Relaxed structures from a DFT study of a Si dangling bond (backed by two Si and one Ge) near the interface of SiO2 on Si0.5Ge0.5(001) strained to Si

They can include metastable forms and reference structures, such as a clean host or a free molecule. Learned potentials proposed many of the starting structures, and made any amorphous part.

A periodic cell (Ge44H5O69Si89, charge -1), relaxed in HSE06:
207
Lattice="10.8886 0 0 0 10.8886 0 0.5626 0.159 30.5215" pbc="T T T"
O 2.871 8.149 0.163
O 8.371 2.671 0.292
Si 7.449 7.252 0.463
Si 1.696 7.083 0.617
Si 1.329 1.23 0.733
Si 4.397 4.139 0.652
Si 9.062 9.019 0.733
Si 3.967 9.289 0.663
Si 7.286 1.536 0.795
Si 9.411 3.812 0.888
Si 2.808 5.395 1.893
Ge 5.709 8.162 1.884
Si 8.257 5.567 1.968
Ge 0.113 8.233 1.957
Si 2.813 10.85 2.024
Ge 5.723 2.796 2.075
Si 8.284 10.786 2.107
Ge 0.096 2.631 2.183
Ge 4.236 6.781 3.293
Ge 4.216 1.376 3.372
Si 1.54 4.07 3.405
Ge 9.706 6.77 3.412
Si 1.483 9.528 3.436
Si 7.042 4.18 3.467
Si 6.872 9.524 3.458
Ge 9.608 1.249 3.554
Si 2.888 8.168 4.738
Si 2.893 2.758 4.797
Si 8.324 2.765 4.848
Ge 0.179 5.395 4.848
Ge 5.557 5.43 4.826
Si 8.31 8.183 4.771
Ge 0.141 10.799 4.925
Ge 5.547 10.883 4.861
Ge 1.548 1.372 6.223
Ge 6.968 1.39 6.241
Si 4.199 4.083 6.237
Ge 1.583 6.807 6.212
Ge 6.981 6.82 6.213
Si 4.16 9.509 6.212
Si 9.672 4.063 6.251
Si 9.604 9.473 6.263
Si 2.877 5.417 7.644
Si 8.306 5.402 7.61
Ge 0.153 8.163 7.627
Ge 5.584 8.21 7.624
Si 2.843 10.844 7.622
Si 8.292 10.859 7.637
Ge 0.161 2.738 7.661
Ge 5.591 2.77 7.65
Ge 4.184 1.355 9.007
Si 1.552 4.076 9.05
Ge 9.652 6.764 9.022
Si 1.512 9.521 9.038
Si 6.953 9.544 9.047
Ge 9.636 1.343 9.06
Si 6.991 4.092 9.052
Ge 4.212 6.808 9.056
Si 2.892 2.742 10.439
Ge 11.036 5.381 10.446
Si 2.856 8.207 10.444
Si 8.305 8.168 10.387
Ge 5.555 10.889 10.44
Si 8.307 2.751 10.465
Ge 5.611 5.416 10.464
Ge 11.028 10.837 10.468
Ge 1.566 1.353 11.845
Ge 1.542 6.778 11.841
Si 9.598 9.478 11.81
Si 4.167 9.572 11.847
Ge 6.916 1.4 11.871
Si 4.225 4.07 11.857
Si 9.663 4.066 11.873
Ge 7.012 6.814 11.862
Ge 11.071 2.726 13.249
Si 2.916 5.41 13.244
Ge 10.96 8.119 13.206
Ge 5.584 8.245 13.187
Si 8.223 10.798 13.167
Si 8.344 5.413 13.277
Si 2.867 10.885 13.316
Ge 5.559 2.793 13.367
Ge 9.611 1.245 14.492
Si 1.595 4.072 14.636
Ge 4.269 6.85 14.616
Si 1.462 9.445 14.554
Si 7.02 4.148 14.731
Si 6.911 9.536 14.661
Ge 4.17 1.392 14.819
Ge 9.639 6.779 14.752
Si 8.373 2.655 15.945
Si 10.933 10.717 15.856
Si 2.805 8.165 15.963
Ge 11.133 5.382 16.069
Ge 5.819 5.711 16.112
Si 8.25 8.226 16.072
Si 3.014 2.993 16.207
Ge 5.618 10.881 16.171
O 1.069 0.862 16.606
Si 10.076 3.608 17.218
Si 4.231 4.596 17.342
Si 9.428 9.743 17.346
Si 7.321 1.165 17.405
Si 1.831 6.571 17.38
Si 3.983 9.593 17.358
Si 0.797 2.006 17.716
O 2.288 2.656 17.694
Ge 6.941 7.176 17.78
O 3.07 5.629 17.896
O 8.416 10.927 17.894
H 3.07 10.545 18.047
O 5.023 3.965 18.618
H 9.64 4.013 18.566
O 6.821 2.014 18.707
O 1.106 7.194 18.698
O 9.995 8.944 18.663
Si 5.338 8.551 18.898
O 11.216 1.251 19.065
Si 6.327 3.401 19.374
O 7.549 4.474 19.423
Si 10.64 7.666 19.428
O 9.6 6.413 19.475
Si 8.02 6.023 19.663
O 5.935 9.845 19.736
O 4.764 7.531 20.056
Si 10.935 1.256 20.649
O 5.851 3.101 20.871
O 11.058 8.154 20.91
O 9.348 1.196 21.019
O 0.684 2.613 21.21
Si 5.652 10.408 21.232
O 0.713 10.787 21.245
O 4.66 0.788 21.294
O 7.762 6.313 21.252
O 3.271 2.968 21.529
Si 4.73 2.342 21.742
Si 4.584 7.673 21.663
O 7.056 10.894 21.835
O 1.614 4.971 21.932
Si 10.945 9.444 21.874
O 3.064 7.268 22.021
Si 8.607 0.255 22.123
Si 1.804 3.354 22.096
O 4.949 9.204 22.065
O 9.365 9.716 22.119
O 5.554 6.689 22.486
Si 7.044 6.112 22.697
Si 2.348 6.081 22.852
O 6.994 4.556 23.155
O 5.236 2.523 23.266
O 0.791 9.163 23.271
O 8.744 0.942 23.565
O 1.556 2.829 23.597
O 3.485 5.255 23.647
O 1.347 6.707 23.941
O 7.751 6.957 23.88
Si 6.218 3.496 24.114
H 1.967 3.262 24.351
Si 0.68 8.081 24.463
O 10.039 7.77 24.781
O 7.226 2.558 24.947
Si 8.111 1.205 25.021
O 5.339 4.338 25.176
Si 3.932 5.117 25.185
Si 8.607 7.227 25.23
O 7.206 10.81 25.452
O 2.748 4.224 25.843
O 4.079 6.574 25.841
O 1.398 8.652 25.767
O 9.351 1.452 26.019
O 8.757 5.828 26.038
O 7.963 8.376 26.174
O 5.452 8.834 26.233
H 2.853 10.613 26.398
Si 6.893 9.562 26.452
O 0.793 2.675 26.683
Si 4.564 7.664 26.939
Si 2.159 9.446 26.953
Si 10.184 2.233 27.16
Si 2.061 3.559 27.152
O 9.392 3.614 27.485
Si 9.006 5.195 27.514
O 3.259 8.395 27.556
O 3.172 2.624 27.846
O 5.331 4.168 27.941
O 6.922 10.184 27.946
O 5.429 6.839 28.033
O 1.646 4.746 28.145
O 1.088 9.945 28.052
O 10.238 6.026 28.184
O 5.415 1.462 28.274
O 7.633 5.353 28.334
O 10.364 1.175 28.371
Si 4.615 2.837 28.542
Si 6.058 5.466 28.628
Si 6.173 0.238 29.034
Si 0.6 5.529 29.096
Si 11.033 10.758 29.092
O 9.931 9.757 29.711
O 1.438 6.71 29.805
O 5.105 10.228 29.85
O 7.257 0.928 30
O 4.448 3.137 30.121
O 10.889 4.492 30.159
O 5.755 5.38 30.217
H 2.505 2.302 30.294
O 1.007 0.349 30.357

A periodic cell (Ge44H5O69Si89, charge +1), relaxed in HSE06:
207
Lattice="10.8886 0 0 0 10.8886 0 0.5626 0.159 30.5215" pbc="T T T"
O 2.934 8.113 0.152
O 8.42 2.617 0.257
Si 4.431 4.157 0.619
Si 1.752 7.047 0.589
Si 3.987 9.281 0.631
Si 1.367 1.143 0.674
Si 9.238 9.112 0.745
Si 7.314 1.503 0.756
Si 9.523 3.694 0.823
Si 7.673 7.314 1.148
Si 2.836 5.375 1.88
Ge 5.731 2.765 2.026
Si 8.34 5.311 2.049
Ge 0.211 8.224 1.952
Ge 5.648 8.184 2.012
Si 2.84 10.815 2.015
Si 8.294 10.784 2.126
Ge 0.183 2.563 2.15
Ge 4.194 1.399 3.346
Ge 4.197 6.737 3.345
Si 1.528 4.082 3.376
Ge 9.647 6.868 3.381
Ge 9.641 1.249 3.543
Si 6.986 4.091 3.523
Si 1.508 9.541 3.459
Si 6.879 9.581 3.526
Si 2.868 2.776 4.793
Ge 0.13 5.384 4.82
Si 2.876 8.162 4.767
Si 8.275 8.218 4.836
Ge 5.499 0.032 4.88
Si 8.325 2.719 4.868
Ge 5.552 5.419 4.861
Ge 0.145 10.8 4.939
Ge 1.548 1.378 6.229
Ge 1.534 6.807 6.203
Ge 6.968 6.813 6.244
Si 4.15 9.506 6.23
Ge 6.956 1.377 6.268
Si 4.181 4.071 6.251
Si 9.641 4.059 6.251
Si 9.614 9.486 6.294
Si 2.844 5.407 7.64
Si 8.296 5.398 7.631
Ge 5.569 8.213 7.645
Si 2.836 10.848 7.635
Ge 0.158 2.744 7.663
Ge 5.582 2.768 7.669
Ge 0.144 8.163 7.656
Si 8.28 10.853 7.662
Ge 4.174 1.353 9.022
Ge 9.641 6.76 9.039
Ge 9.619 1.357 9.066
Si 1.535 4.079 9.063
Si 6.974 4.097 9.069
Ge 4.177 6.81 9.054
Si 1.504 9.531 9.052
Si 6.94 9.542 9.068
Si 2.879 2.742 10.448
Si 8.291 8.165 10.4
Si 8.292 2.758 10.479
Ge 5.585 5.421 10.468
Ge 11.026 5.383 10.464
Si 2.841 8.213 10.457
Ge 11.014 10.848 10.474
Ge 5.545 10.892 10.458
Si 9.585 9.482 11.815
Ge 1.552 1.358 11.855
Ge 6.904 1.407 11.884
Si 4.209 4.073 11.865
Si 9.65 4.068 11.887
Ge 1.531 6.784 11.853
Ge 6.991 6.817 11.87
Si 4.156 9.573 11.859
Ge 10.948 8.124 13.212
Ge 5.572 8.248 13.2
Si 8.21 10.801 13.172
Ge 11.058 2.729 13.262
Si 2.904 5.415 13.254
Si 8.327 5.416 13.284
Si 2.855 10.888 13.324
Ge 5.546 2.799 13.376
Ge 9.595 1.248 14.498
Si 1.582 4.078 14.644
Ge 4.259 6.851 14.626
Si 1.452 9.448 14.559
Si 7.007 4.154 14.741
Si 6.902 9.542 14.669
Ge 4.157 1.395 14.825
Ge 9.625 6.783 14.756
Si 10.925 10.724 15.859
Si 8.362 2.66 15.95
Si 2.797 8.17 15.968
Ge 11.118 5.388 16.075
Ge 5.809 5.718 16.121
Si 8.246 8.237 16.074
Si 3.003 2.998 16.213
Ge 5.606 10.886 16.175
O 1.064 0.884 16.578
Si 10.067 3.611 17.224
Si 7.308 1.171 17.411
Si 4.22 4.6 17.351
Si 1.82 6.578 17.385
Si 3.973 9.599 17.365
Si 9.423 9.752 17.355
Si 0.788 2.006 17.712
O 2.279 2.659 17.695
Ge 6.939 7.184 17.778
O 3.057 5.634 17.893
O 8.403 10.932 17.89
H 3.054 10.555 18.04
O 5.012 3.969 18.621
H 9.627 4.017 18.569
O 6.807 2.019 18.707
O 1.098 7.206 18.697
O 9.984 8.95 18.667
Si 5.341 8.563 18.9
O 11.201 1.227 19.043
Si 6.319 3.408 19.377
O 7.541 4.481 19.411
Si 10.632 7.672 19.433
O 9.595 6.417 19.469
Si 8.017 6.025 19.657
O 5.938 9.86 19.73
O 4.78 7.536 20.054
Si 10.927 1.257 20.631
O 5.847 3.115 20.876
O 11.049 8.16 20.914
O 9.342 1.204 21.007
O 0.678 2.627 21.16
O 7.753 6.318 21.243
Si 5.649 10.424 21.226
O 0.706 10.796 21.244
O 4.653 0.8 21.282
O 3.262 2.979 21.52
Si 4.718 2.351 21.734
Si 4.589 7.688 21.659
O 7.049 10.913 21.84
O 1.609 4.985 21.901
Si 10.937 9.455 21.872
O 3.065 7.284 22.002
Si 8.603 0.268 22.114
Si 1.786 3.365 22.061
O 4.948 9.219 22.059
O 9.358 9.727 22.124
O 5.556 6.712 22.497
Si 7.04 6.117 22.687
Si 2.348 6.09 22.817
O 6.984 4.562 23.15
O 5.218 2.53 23.265
O 0.778 9.17 23.273
O 8.751 0.96 23.56
O 1.511 2.848 23.563
O 3.493 5.268 23.613
O 1.36 6.707 23.927
O 7.765 6.948 23.874
Si 6.205 3.501 24.101
H 1.959 3.264 24.303
Si 0.689 8.075 24.448
O 10.059 7.746 24.808
O 7.212 2.567 24.948
Si 8.106 1.224 25.003
Si 3.928 5.125 25.145
O 5.332 4.344 25.175
Si 8.615 7.219 25.217
O 7.211 10.82 25.445
O 2.737 4.229 25.799
O 4.067 6.565 25.846
O 1.413 8.644 25.758
O 9.331 1.48 26.029
O 8.743 5.826 26.056
O 7.97 8.37 26.166
O 5.456 8.831 26.21
Si 6.9 9.556 26.412
H 2.849 10.629 26.4
O 0.79 2.686 26.706
Si 4.568 7.665 26.916
Si 2.171 9.443 26.93
Si 2.077 3.57 27.111
Si 10.174 2.25 27.157
O 9.391 3.632 27.533
Si 9.021 5.219 27.525
O 3.277 8.408 27.557
O 3.21 2.655 27.806
O 5.431 4.156 27.946
O 6.93 10.159 27.927
O 5.443 6.848 28.027
O 1.688 4.764 28.116
O 1.097 9.929 28.051
O 10.261 6.048 28.194
O 5.423 1.46 28.297
O 10.359 1.171 28.369
O 7.691 5.461 28.42
Si 4.642 2.854 28.515
Si 6.091 5.486 28.615
Si 6.2 0.225 29
Si 11.02 10.743 29.05
Si 0.641 5.533 29.057
O 9.907 9.72 29.681
O 1.463 6.71 29.8
O 5.156 10.207 29.852
O 7.299 0.888 29.973
O 4.431 3.188 30.091
O 10.942 4.487 30.132
H 2.544 2.154 30.182
O 5.799 5.424 30.22
O 0.933 0.286 30.389

A periodic cell (Ge88H11O138Si178, charge +1), relaxed in HSE06:
415
Lattice="10.8886 10.8886 0 -10.8886 10.8886 0 0.5626 0.159 30.5215" pbc="T T T"
O -8.002 8.153 0.145
O 2.886 8.141 0.155
O -2.503 2.662 0.268
O -2.497 13.543 0.269
Si 1.702 7.071 0.597
Si -6.93 9.312 0.634
Si 3.94 9.311 0.625
Si 4.418 15.03 0.613
Si -6.477 15.066 0.632
Si 1.737 17.951 0.589
Si -1.739 9.097 0.738
Si -9.563 12.082 0.686
Si 1.351 12.067 0.691
Si -1.435 3.778 0.85
Si -3.372 7.329 0.768
Si -3.587 12.406 0.77
Si 7.295 12.422 0.758
Si -1.386 14.61 0.835
Si -1.665 20.022 0.755
Si -3.269 18.23 1.158
Si 2.811 5.395 1.885
Ge -5.25 8.212 1.944
Si 2.84 16.279 1.875
Si -2.569 5.484 2.015
Ge 0.137 8.218 1.963
Ge 5.592 8.195 1.995
Si 2.823 10.843 2.028
Si -8.072 10.857 2.006
Ge -5.181 13.657 2.027
Ge 5.723 13.668 2.041
Ge 0.186 19.109 1.963
Ge 0.138 2.62 2.15
Si -2.592 10.802 2.126
Si 8.298 10.818 2.121
Si -2.551 16.245 2.075
Ge 0.155 13.467 2.169
Ge -6.665 6.762 3.317
Si 1.546 4.066 3.392
Ge 4.185 6.737 3.355
Ge -1.169 6.783 3.438
Si -9.379 9.547 3.443
Si 1.49 9.524 3.437
Ge -6.675 12.265 3.361
Ge 4.211 12.282 3.359
Si 1.549 14.96 3.37
Ge -1.2 17.737 3.43
Si -3.871 4.144 3.468
Si -3.998 9.536 3.483
Si 6.9 9.561 3.495
Si -3.906 14.975 3.515
Ge -1.252 12.138 3.562
Ge 9.648 12.158 3.553
Si -2.565 2.756 4.85
Ge 0.183 5.38 4.846
Si -8.005 8.162 4.753
Si -2.578 8.181 4.803
Si 2.865 8.165 4.775
Si -8 13.641 4.799
Si 2.88 13.653 4.801
Ge 0.165 16.253 4.829
Ge 5.568 16.314 4.835
Si -2.6 19.096 4.836
Ge 0.157 10.792 4.934
Ge -5.354 10.881 4.861
Ge 5.521 10.904 4.87
Si -2.569 13.609 4.878
Ge -5.33 16.306 4.856
Ge 0.154 21.691 4.93
Si -1.22 4.06 6.25
Ge -3.906 6.809 6.231
Ge 1.567 6.787 6.232
Si -6.729 9.504 6.218
Si 4.157 9.508 6.221
Ge -9.334 12.256 6.235
Ge 1.553 12.255 6.231
Ge 6.972 12.271 6.248
Si -6.699 14.959 6.249
Si 4.196 14.973 6.232
Ge -3.918 17.696 6.244
Ge 1.555 17.692 6.203
Si -1.273 9.476 6.275
Ge -3.931 12.244 6.265
Si -1.237 14.945 6.251
Si -1.269 20.384 6.287
Si -2.575 5.395 7.624
Ge -5.313 8.203 7.631
Ge 0.145 8.154 7.643
Ge 5.57 8.21 7.641
Si -8.038 10.841 7.636
Si 2.85 10.846 7.639
Ge 5.582 13.654 7.65
Si -2.578 16.285 7.632
Si 2.865 16.298 7.641
Ge 0.146 19.046 7.642
Ge 0.156 2.735 7.664
Si 2.877 5.409 7.663
Si -2.591 10.844 7.66
Si 8.293 10.864 7.659
Ge -5.304 13.646 7.658
Ge 0.157 13.623 7.66
Ge -1.239 6.758 9.041
Si 1.513 9.513 9.039
Ge -6.706 12.24 9.024
Ge 4.186 12.246 9.021
Si 1.546 14.958 9.05
Si 6.988 14.972 9.05
Ge -1.238 17.651 9.041
Si 1.515 20.403 9.04
Si 1.547 4.066 9.057
Ge 4.204 6.807 9.074
Si -3.94 9.529 9.057
Si 6.951 9.539 9.055
Ge -1.258 12.237 9.07
Ge 9.634 12.241 9.076
Si -3.902 14.969 9.055
Ge 4.196 17.698 9.058
Si -2.594 8.157 10.404
Si 8.296 8.164 10.403
Si 2.884 13.627 10.45
Ge 0.154 5.378 10.457
Si 2.846 8.205 10.462
Ge 0.143 10.836 10.467
Ge -5.328 10.885 10.451
Ge 5.56 10.89 10.452
Si -8.005 13.624 10.454
Si -2.59 13.639 10.481
Si 8.297 13.642 10.481
Ge -5.274 16.301 10.47
Ge 0.154 16.267 10.456
Ge 5.607 16.3 10.459
Si 2.847 19.092 10.46
Ge 0.143 21.722 10.469
Si -1.291 9.48 11.808
Si 9.6 9.48 11.811
Si -1.229 4.068 11.879
Si 4.223 4.069 11.858
Ge -3.886 6.801 11.872
Ge 1.542 6.771 11.86
Si -6.724 9.572 11.85
Si 4.164 9.575 11.85
Ge -9.326 12.23 11.855
Ge 1.563 12.232 11.852
Ge -3.974 12.285 11.887
Ge 6.915 12.286 11.888
Si -1.228 14.956 11.877
Si 4.223 14.959 11.856
Ge -3.88 17.693 11.875
Ge 1.543 17.66 11.859
Ge 0.066 8.118 13.212
Ge -5.316 8.238 13.192
Ge 5.574 8.24 13.192
Si -2.659 10.796 13.175
Si 8.23 10.797 13.177
Ge 0.067 19.006 13.214
Ge 0.174 2.718 13.252
Si -2.545 5.409 13.289
Si 2.921 5.402 13.26
Si -8.02 10.881 13.327
Si 2.869 10.884 13.326
Ge 0.175 13.608 13.251
Si -2.542 16.299 13.29
Si 2.921 16.291 13.259
Ge -5.338 13.681 13.376
Ge 5.551 13.683 13.376
Ge -1.279 12.134 14.502
Ge 9.611 12.133 14.505
Si 1.592 4.058 14.638
Ge 4.264 6.85 14.627
Si 1.463 9.444 14.554
Si 1.593 14.947 14.638
Ge 4.263 17.738 14.629
Si 1.464 20.331 14.557
Si -3.978 9.531 14.655
Si 6.911 9.531 14.657
Si -3.871 15.032 14.735
Si 7.018 15.032 14.737
Ge -1.251 6.779 14.76
Ge -6.723 12.28 14.829
Ge 4.165 12.282 14.829
Ge -1.249 17.668 14.762
Si 0.053 10.722 15.862
Si 0.054 21.608 15.864
Si 2.802 8.169 15.971
Si -2.516 13.544 15.953
Si 8.373 13.543 15.956
Si 2.803 19.058 15.977
Ge 0.249 5.375 16.07
Ge -5.067 5.715 16.118
Ge 5.822 5.715 16.117
Si -2.638 8.235 16.076
Si 8.251 8.233 16.078
Ge 0.251 16.265 16.069
Si 3.01 2.991 16.219
Ge -5.266 10.876 16.17
Ge 5.622 10.877 16.169
Si 3.009 13.88 16.22
O 1.084 0.88 16.582
O 1.081 11.772 16.581
Si -0.807 3.606 17.227
Si -0.81 14.499 17.223
Si 4.232 4.6 17.349
Si 1.829 6.573 17.382
Si -6.901 9.601 17.366
Si 3.985 9.601 17.36
Si 9.433 9.749 17.357
Si -1.456 9.751 17.353
Si -3.572 12.054 17.408
Si 7.318 12.052 17.41
Si 4.232 15.489 17.351
Si 1.829 17.46 17.385
Si 0.802 2.001 17.717
O 2.292 2.656 17.708
Si 0.798 12.895 17.714
O 2.289 13.547 17.708
Ge -3.943 7.181 17.78
Ge 6.945 7.179 17.783
O 3.07 5.634 17.895
O -2.47 10.934 17.893
O 8.419 10.932 17.895
O 3.071 16.522 17.899
H -7.813 10.564 18.04
H 3.072 10.562 18.035
H -1.241 4.015 18.573
O -5.867 14.858 18.622
H -1.246 14.908 18.569
O 5.022 14.855 18.622
O 1.105 7.201 18.694
O -0.895 8.947 18.666
O -4.076 12.903 18.704
O 6.814 12.902 18.706
O 1.101 18.083 18.697
O -0.896 19.833 18.671
Si -5.541 8.557 18.904
Si 5.342 8.557 18.897
O 0.33 1.221 19.05
O 0.316 12.118 19.045
O -3.336 4.475 19.411
Si -0.248 7.669 19.43
Si -4.563 14.29 19.377
Si 6.329 14.292 19.375
O -3.34 15.362 19.42
Si -0.25 18.554 19.435
O -1.285 6.413 19.469
O -1.29 17.301 19.479
Si -2.863 6.021 19.654
O -4.939 9.85 19.738
O 5.938 9.853 19.73
Si -2.868 16.908 19.663
O -6.111 7.534 20.058
O 4.77 7.535 20.051
Si 0.045 1.248 20.635
Si 0.047 12.146 20.633
O 0.168 8.158 20.912
O -5.039 13.992 20.874
O 5.859 13.999 20.875
O 0.172 19.042 20.915
O -1.537 12.095 21.016
O 9.346 12.078 20.999
O 0.677 2.618 21.174
O -3.129 6.316 21.24
Si -5.229 10.416 21.232
Si 5.649 10.418 21.225
O 0.715 10.794 21.239
O 0.693 13.512 21.165
O -10.177 10.789 21.252
O -6.231 11.677 21.285
O 4.66 11.687 21.283
O -3.135 17.2 21.25
O -7.626 13.857 21.513
O 3.277 13.871 21.526
Si -6.294 7.681 21.664
Si 4.581 7.685 21.656
Si -6.169 13.23 21.732
Si 4.732 13.238 21.736
O -3.832 10.913 21.844
O 7.052 10.899 21.836
O 1.613 4.977 21.905
Si 0.057 9.454 21.869
O 1.613 15.87 21.91
Si 0.054 20.334 21.876
O 3.058 7.282 22.003
O 3.072 18.167 22.016
Si 1.792 3.357 22.065
O -5.928 9.21 22.067
O 4.942 9.216 22.057
O -1.521 9.727 22.122
O 9.362 9.715 22.12
Si 8.606 11.144 22.108
Si -2.277 11.156 22.121
Si 1.799 14.251 22.067
O -5.329 6.697 22.494
O 5.548 6.706 22.49
Si -3.839 6.115 22.686
Si -3.857 17.002 22.69
Si 2.343 6.088 22.822
Si 2.354 16.972 22.83
O -3.885 4.56 23.151
O -3.915 15.448 23.156
O 0.793 9.173 23.268
O -5.676 13.412 23.263
O 5.24 13.413 23.264
O 0.778 20.049 23.28
O 8.751 11.84 23.55
O 1.529 2.841 23.568
O 3.489 5.276 23.622
O -2.132 11.843 23.568
O 1.527 13.726 23.566
O 3.492 16.138 23.621
O 1.342 6.705 23.921
O -3.119 6.959 23.866
O 1.368 17.591 23.941
O -3.142 17.837 23.881
Si -4.692 14.383 24.105
Si 6.224 14.387 24.102
H 1.964 3.267 24.31
H 1.971 14.139 24.31
Si 0.689 8.082 24.446
Si 0.683 18.955 24.457
O -0.836 7.781 24.8
O -0.838 18.616 24.793
O -3.683 13.446 24.945
O 7.233 13.455 24.947
Si -2.787 12.104 25.01
Si 8.117 12.104 24.999
Si 3.925 5.128 25.155
Si -2.27 7.226 25.213
O -5.569 15.219 25.179
O 5.347 15.231 25.169
Si 3.937 16.002 25.153
Si -2.283 18.104 25.22
O -3.679 10.808 25.442
O 7.214 10.819 25.445
O 2.724 4.246 25.807
O 1.423 8.64 25.753
O 2.755 15.103 25.817
O 4.072 17.452 25.832
O 1.386 19.529 25.775
O 4.082 6.568 25.852
O -2.118 5.823 26.024
O 9.356 12.341 26.01
O -1.569 12.365 26.041
O -2.161 16.714 26.061
O -2.927 8.361 26.174
O 7.975 8.376 26.169
O -5.437 8.83 26.217
O 5.46 8.836 26.216
Si -3.993 9.554 26.424
Si 6.903 9.561 26.42
H -8.041 10.613 26.394
H 2.857 10.627 26.385
O 0.815 2.652 26.697
O 0.767 13.595 26.687
Si -6.322 7.656 26.916
Si 4.571 7.672 26.926
Si -8.721 9.434 26.939
Si 2.173 9.448 26.927
Si -0.695 2.226 27.142
Si 2.074 3.568 27.116
Si 2.065 14.449 27.119
Si -0.726 13.144 27.164
O -1.472 3.613 27.488
Si -1.871 5.19 27.49
O -1.518 14.522 27.537
Si -1.875 16.111 27.532
O -7.619 8.39 27.552
O 3.276 8.414 27.557
O 3.164 13.501 27.823
O -7.666 13.556 27.801
O -3.967 10.172 27.929
O 6.935 10.166 27.933
O 5.343 15.036 27.92
O -5.451 6.831 28.017
O 5.445 6.864 28.041
O 1.094 9.945 28.033
O -5.454 15.064 27.953
O 1.655 4.749 28.121
O 1.685 15.644 28.126
O 1.111 20.819 28.07
O -0.659 6.033 28.192
O -0.624 16.936 28.182
O -3.242 5.357 28.326
O 5.408 12.34 28.278
O -5.449 12.375 28.302
O 10.357 12.045 28.362
O -0.519 12.076 28.377
O -3.196 16.37 28.434
Si 4.604 13.718 28.515
Si -6.242 13.76 28.524
Si 6.063 16.337 28.586
Si -4.796 16.39 28.632
Si -4.696 11.125 29.01
Si 6.192 11.119 29.002
Si 0.613 5.529 29.064
Si 11.023 10.741 29.063
Si 0.144 10.754 29.057
Si 0.637 16.424 29.061
O -0.963 9.742 29.686
O 9.913 9.708 29.682
O 1.446 6.711 29.789
O -5.764 10.231 29.839
O 5.142 10.208 29.843
O 1.457 17.605 29.794
H -3.105 7.242 29.863
O -3.593 11.778 29.987
O 7.281 11.796 29.975
O 0.028 4.491 30.14
O 4.428 14.043 30.095
O -6.473 14.101 30.094
O 0.035 15.388 30.135
H 2.499 2.185 30.174
O 5.8 5.436 30.235
H 2.515 13.117 30.228
O 5.794 16.267 30.192
O -9.974 11.191 30.405
O 0.979 11.189 30.369
